Relaxed structures from a DFT study of the aqueous half-reaction [SnCl2(OH)2(H2O)2] + 2 e⁻ ⇌ [SnCl2(OH)2]²⁻ + 2 H2O

They can include metastable forms and fragments. Learned potentials proposed many of the starting structures.

A dissolved species (2 Cl, 2 H, 2 O and 1 Sn atoms, charge -2, singlet), relaxed in B3LYP-D4 in a continuum of water:
7
pbc="F F F"
Sn -0.047 0.138 -1.08
Cl -1.277 2.579 -1.253
Cl 1.162 -2.324 0.111
O -1.547 -0.399 0.339
O 1.241 1.001 0.387
H -1.236 -1.24 0.714
H 1.703 0.244 0.783
